Relaxed structures: I41/amd Sn(101) on I41md NbAs(103)

7 cells of Sn(101) on 5 of NbAs(103), with [13-1] along [3-3-1]; the film is strained by +1.8% and −2.3% in the plane and +0.5% along its normal. The learned potential PET-MAD placed the film on the substrate, for up to three pairs of terminations. DFT then relaxed up to 6 Å on each side of the interface, with the rest of the substrate held and the rest of the film rigid, and the same atoms of each slab alone.

The interface (As50Nb50Sn70), relaxed in r2SCAN+rVV10:
170
Lattice="-5.1803 -7.8209 0 12.0874 -7.8209 0 0 0 38.4" pbc="T T F"
As 3.453 -12.98 6.606
As 6.907 -12.98 6.606
As -1.727 -5.159 6.606
As 1.726 -5.159 6.606
As 5.18 -5.159 6.606
Nb 1.727 -11.079 6.915
Nb 5.18 -11.079 6.915
Nb 8.634 -11.079 6.915
Nb 0 -3.259 6.915
Nb 3.454 -3.259 6.915
Nb 6.906 -15.396 7.202
Nb -1.728 -7.576 7.202
Nb 1.726 -7.576 7.202
Nb 5.179 -7.576 7.202
Nb 8.633 -7.576 7.202
As 0.001 -9.36 7.633
As 3.454 -9.36 7.633
As 6.908 -9.36 7.633
As 10.361 -9.36 7.633
As 1.728 -1.54 7.633
Nb 5.18 -13.206 8.78
Nb -3.453 -5.385 8.78
Nb 0 -5.385 8.78
Nb 3.454 -5.385 8.78
Nb 6.907 -5.385 8.78
Nb -1.727 -9.936 9.58
Nb 1.726 -9.936 9.58
Nb 5.18 -9.936 9.58
Nb 8.633 -9.936 9.58
Nb -0.001 -2.115 9.58
As 6.905 -15.084 9.656
As -1.729 -7.263 9.656
As 1.725 -7.263 9.656
As 5.178 -7.263 9.656
As 8.632 -7.263 9.656
As 3.453 -11.825 10.243
As 6.907 -11.825 10.243
As -1.727 -4.004 10.243
As 1.726 -4.004 10.243
As 5.18 -4.004 10.243
Nb -3.453 -7.736 11.542
Nb 0 -7.737 11.542
Nb 3.454 -7.737 11.542
Nb 6.907 -7.736 11.542
Nb 10.361 -7.737 11.542
Nb 1.727 -12.219 12.188
Nb 5.18 -12.219 12.188
Nb 8.634 -12.219 12.188
As -1.727 -9.601 12.198
As 1.727 -9.601 12.198
As 5.18 -9.601 12.198
As 8.634 -9.601 12.198
Nb 0 -4.398 12.188
Nb 3.454 -4.398 12.188
As 0 -1.78 12.198
As 6.907 -14.083 12.845
As -1.727 -6.262 12.845
As 1.727 -6.262 12.845
As 5.18 -6.262 12.845
As 8.634 -6.262 12.845
Nb -0.003 -10.033 14.13
Nb 3.446 -10.04 14.121
Nb 6.899 -10.041 14.116
Nb 10.365 -10.04 14.119
Nb 1.735 -2.208 14.125
As 1.722 -11.906 14.797
As 5.174 -11.905 14.799
As 8.626 -11.906 14.775
Nb -3.456 -6.695 14.801
Nb -0.003 -6.696 14.792
Nb 3.444 -6.691 14.806
Nb 6.9 -6.697 14.795
Nb 10.358 -6.709 14.769
As 0.02 -4.081 14.777
As 3.452 -4.084 14.785
As 1.722 -8.552 15.415
As 5.16 -8.559 15.396
As 8.621 -8.556 15.391
As -1.728 -8.549 15.435
As -0.001 -0.734 15.412
Nb 3.444 -12.377 16.739
Nb 6.921 -12.373 16.724
Nb -1.711 -4.492 16.671
Nb 1.736 -4.501 16.721
Nb 5.159 -4.537 16.709
As 5.188 -14.205 17.348
Nb 0.039 -8.96 17.322
Nb 3.445 -9.011 17.308
Nb 6.888 -8.993 17.271
Nb 10.325 -8.97 17.301
Nb 1.7 -1.121 17.333
As -3.326 -6.364 17.433
As 6.866 -6.391 17.413
As -0.001 -6.306 17.391
As 3.452 -6.367 17.454
As 1.721 -10.84 17.948
As 8.637 -10.818 17.9
As -0.011 -2.938 17.939
As 3.449 -2.907 17.908
As 5.185 -10.834 17.971
Sn 5.047 -8.092 19.494
Sn 3.602 -13.101 19.669
Sn 7.369 -13.139 19.659
Sn 8.132 -8.911 19.931
Sn 2.118 -5.351 19.895
Sn 10.835 -7.746 19.977
Sn -0.244 -7.227 19.955
Sn 2.03 -9.13 20.125
Sn 4.887 -3.514 20.08
Sn -3.061 -8.221 20.266
Sn 0.45 -3.019 20.614
Sn 9.575 -11.517 20.805
Sn 5.293 -10.811 20.892
Sn 6.229 -5.957 21.001
Sn -1.584 -9.952 22.489
Sn 2.676 -11.124 22.586
Sn 3.012 -6.717 22.59
Sn -0.984 -5.582 22.701
Sn -0.684 -1.033 22.708
Sn 6.827 -12.467 22.835
Sn 7.406 -7.931 22.825
Sn -3.542 -7.069 23.216
Sn 4.159 -13.623 23.539
Sn 8.915 -10.371 23.518
Sn 4.69 -9.04 23.519
Sn 0.483 -8.046 23.517
Sn 5.102 -4.681 23.478
Sn 1.097 -3.49 23.582
Sn 6.031 -11.077 25.478
Sn 1.837 -9.96 25.478
Sn -2.356 -8.842 25.478
Sn 10.718 -7.725 25.478
Sn 6.524 -6.608 25.478
Sn 2.331 -5.491 25.478
Sn -1.863 -4.373 25.478
Sn 7.634 -13.519 26.258
Sn 3.44 -12.402 26.258
Sn 8.127 -9.05 26.258
Sn 3.934 -7.932 26.258
Sn -0.26 -6.815 26.258
Sn 4.427 -3.463 26.258
Sn 0.233 -2.346 26.258
Sn 9.424 -10.897 28.29
Sn 5.23 -9.78 28.29
Sn 1.037 -8.662 28.29
Sn -3.157 -7.545 28.29
Sn 9.917 -6.428 28.29
Sn 5.723 -5.311 28.29
Sn 1.53 -4.194 28.29
Sn 6.835 -12.224 29.089
Sn 2.641 -11.107 29.089
Sn -1.552 -9.989 29.089
Sn 7.328 -7.755 29.089
Sn 3.135 -6.638 29.089
Sn -1.059 -5.52 29.089
Sn -0.566 -1.051 29.089
Sn 3.979 -13.069 31.037
Sn 8.665 -9.718 31.037
Sn 4.472 -8.6 31.037
Sn 0.278 -7.483 31.037
Sn -3.915 -6.366 31.037
Sn 4.965 -4.131 31.037
Sn 0.772 -3.014 31.037
Sn 6.044 -11 31.778
Sn 1.851 -9.883 31.778
Sn -2.343 -8.765 31.778
Sn 10.731 -7.648 31.778
Sn 6.537 -6.531 31.778
Sn 2.344 -5.414 31.778
Sn -1.85 -4.296 31.778

The strained slab of I41/amd Sn(101) alone (Sn70), relaxed in r2SCAN+rVV10:
70
Lattice="-5.1803 -7.8209 0 12.0874 -7.8209 0 0 0 25.6" pbc="T T F"
Sn 4.307 -3.459 6.735
Sn 7.511 -13.492 6.798
Sn 8.001 -9.025 6.822
Sn 3.832 -7.923 6.875
Sn 0.118 -2.367 6.992
Sn 3.348 -12.425 7.071
Sn -0.327 -6.885 7.12
Sn 9.535 -11.426 7.734
Sn 5.413 -10.303 7.73
Sn 1.265 -9.325 7.673
Sn -3.051 -8.056 7.74
Sn 10.139 -7.036 7.69
Sn 1.756 -4.755 7.699
Sn 5.833 -5.815 7.75
Sn 6.751 -12.361 9.532
Sn 7.235 -7.859 9.531
Sn 3.557 -2.302 9.469
Sn 3.041 -6.772 9.585
Sn 2.521 -11.184 9.709
Sn -1.203 -5.543 9.668
Sn -0.687 -1.164 9.661
Sn 4.16 -13.659 10.417
Sn 0.426 -8.063 10.39
Sn 0.995 -3.591 10.439
Sn 8.808 -10.307 10.486
Sn 4.683 -9.183 10.478
Sn -3.741 -6.965 10.495
Sn 5.118 -4.73 10.505
Sn 5.945 -11.039 12.47
Sn 1.751 -9.921 12.47
Sn -2.442 -8.804 12.47
Sn 10.632 -7.687 12.47
Sn 6.438 -6.57 12.47
Sn 2.245 -5.452 12.47
Sn -1.949 -4.335 12.47
Sn 7.548 -13.481 13.249
Sn 3.354 -12.363 13.249
Sn 8.041 -9.012 13.249
Sn 3.847 -7.894 13.249
Sn -0.346 -6.777 13.249
Sn 4.341 -3.425 13.249
Sn 0.147 -2.308 13.249
Sn 9.337 -10.859 15.281
Sn 5.144 -9.742 15.281
Sn 0.95 -8.624 15.281
Sn -3.243 -7.507 15.281
Sn 9.831 -6.39 15.281
Sn 5.637 -5.273 15.281
Sn 1.444 -4.155 15.281
Sn 6.748 -12.186 16.08
Sn 2.555 -11.069 16.08
Sn -1.639 -9.951 16.08
Sn 7.242 -7.717 16.08
Sn 3.048 -6.599 16.08
Sn -1.145 -5.482 16.08
Sn -0.652 -1.013 16.08
Sn 3.892 -13.031 18.028
Sn 8.579 -9.68 18.028
Sn 4.386 -8.562 18.028
Sn 0.192 -7.445 18.028
Sn -4.001 -6.328 18.028
Sn 4.879 -4.093 18.028
Sn 0.685 -2.976 18.028
Sn 5.958 -10.962 18.769
Sn 1.764 -9.845 18.769
Sn -2.429 -8.727 18.769
Sn 10.645 -7.61 18.769
Sn 6.451 -6.493 18.769
Sn 2.258 -5.376 18.769
Sn -1.936 -4.258 18.769
